Relaxed structures: Fm-3m Cu(111) on Im-3m W(111)

3 cells of Cu(111) on 1 of W(111), with [11-2] along [10-1]; the film is strained by +2.2% and +2.2% in the plane and −1.4% along its normal. The learned potential PET-MAD placed the film on the substrate, for up to three pairs of terminations. DFT then relaxed up to 6 Å on each side of the interface, with the rest of the substrate held and the rest of the film rigid, and the same atoms of each slab alone.

The strained slab of Fm-3m Cu(111) alone (Cu18), relaxed in r2SCAN+rVV10:
18
Lattice="4.4673 0 0 -2.2336 3.8688 0 0 0 23.04" pbc="T T F"
Cu 0.03 0.571 6.519
Cu 2.263 1.861 6.519
Cu 0.03 3.15 6.519
Cu 1.519 0.57 8.513
Cu -0.715 1.86 8.513
Cu 1.519 3.15 8.513
Cu 3.009 0.571 10.516
Cu 0.775 1.86 10.516
Cu -1.459 3.15 10.516
Cu 0.033 0.572 12.521
Cu 2.266 1.861 12.521
Cu 0.033 3.151 12.521
Cu 1.519 0.565 14.527
Cu -0.715 1.855 14.527
Cu 1.519 3.145 14.527
Cu 3.009 0.566 16.521
Cu 0.775 1.856 16.521
Cu -1.459 3.146 16.521
